Relaxed crystal structures

KAgSe2 (P4/mbm), relaxed in r2SCAN+rVV10:
{"group": "P4/mbm", "cell": {"a": 7.621, "c": 3.711}, "sites": [["K", "2a", 0, 0, 0], ["Ag", "2d", 0, 0.5, 0], ["Se", "4h", 0.156, 0.656, 0.5]]}

RbAgSe2 (P4/mbm), relaxed in r2SCAN+rVV10:
{"group": "P4/mbm", "cell": {"a": 7.88, "c": 3.749}, "sites": [["Rb", "2a", 0, 0, 0], ["Ag", "2d", 0, 0.5, 0], ["Se", "4h", 0.1488, 0.6488, 0.5]]}

NaAgSe2 (C2/m), relaxed in r2SCAN+rVV10:
{"group": "C2/m", "cell": {"a": 8.991, "b": 3.838, "c": 8.015, "beta": 132.81}, "sites": [["Ag", "2a", 0, 0, 0], ["Na", "2d", 0, 0.5, 0.5], ["Se", "4i", 0.349, 0, 0.7247]]}

LiAgSe2 (P21/c), relaxed in r2SCAN+rVV10:
{"group": "P2_1/c", "cell": {"a": 6.701, "b": 7.887, "c": 6.536, "beta": 107.55}, "sites": [["Li", "4e", 0.2392, 0.1273, 0.0042], ["Ag", "4e", 0.2551, 0.6253, 0.9939], ["Se", "4e", 0.041, 0.6475, 0.2543], ["Se", "4e", 0.4921, 0.0965, 0.7187]]}

AgAuSe2 (C2/m), relaxed in r2SCAN+rVV10:
{"group": "C2/m", "cell": {"a": 7.27, "b": 3.827, "c": 6.572, "beta": 109.77}, "sites": [["Ag", "2a", 0, 0, 0], ["Au", "2d", 0, 0.5, 0.5], ["Se", "4i", 0.6856, 0, 0.2472]]}

KAgSe (Cmcm), relaxed in r2SCAN+rVV10:
{"group": "Cmcm", "cell": {"a": 6.458, "b": 8.253, "c": 6.355}, "sites": [["Ag", "4a", 0, 0, 0], ["Se", "4c", 0, 0.2313, 0.25], ["K", "4c", 0, 0.6351, 0.25]]}

KAgSe2 (Imma), relaxed in r2SCAN+rVV10:
{"group": "Imma", "cell": {"a": 6.352, "b": 14.487, "c": 4.423}, "sites": [["K", "4e", 0, 0.25, 0.2534], ["Ag", "4a", 0, 0, 0], ["Se", "8g", 0.25, 0.6165, 0.25]]}

KAgSe2 (P21/c), relaxed in r2SCAN+rVV10:
{"group": "P2_1/c", "cell": {"a": 7.87, "b": 8.168, "c": 7.09, "beta": 100.06}, "sites": [["K", "4e", 0.2132, 0.1201, 0.0319], ["Ag", "4e", 0.3043, 0.6409, 0.9935], ["Se", "4e", 0.1159, 0.6934, 0.2398], ["Se", "4e", 0.4732, 0.0692, 0.7032]]}

Ag3VSe4 (P-43m), relaxed in r2SCAN:
{"group": "P-43m", "cell": {"a": 6.167}, "sites": [["V", "1a", 0, 0, 0], ["Ag", "3d", 0.5, 0, 0], ["Se", "4e", 0.2227, 0.2227, 0.2227]]}

CsAgSe (Cmcm), relaxed in r2SCAN+rVV10:
{"group": "Cmcm", "cell": {"a": 7.138, "b": 8.85, "c": 6.629}, "sites": [["Ag", "4a", 0, 0, 0], ["Se", "4c", 0, 0.2076, 0.25], ["Cs", "4c", 0, 0.6255, 0.25]]}

CsAgSe (P63/mmc), relaxed in r2SCAN+rVV10:
{"group": "P6_3/mmc", "cell": {"a": 4.561, "c": 10.514}, "sites": [["Cs", "2a", 0, 0, 0], ["Ag", "2c", "1/3", "2/3", 0.25], ["Se", "2d", "1/3", "2/3", 0.75]]}

CsAgSe (P4/nmm), relaxed in r2SCAN+rVV10:
{"group": "P4/nmm", "origin": 2, "cell": {"a": 4.677, "c": 8.171}, "sites": [["Ag", "2a", 0.75, 0.25, 0], ["Se", "2c", 0.25, 0.25, 0.1864], ["Cs", "2c", 0.25, 0.25, 0.6555]]}
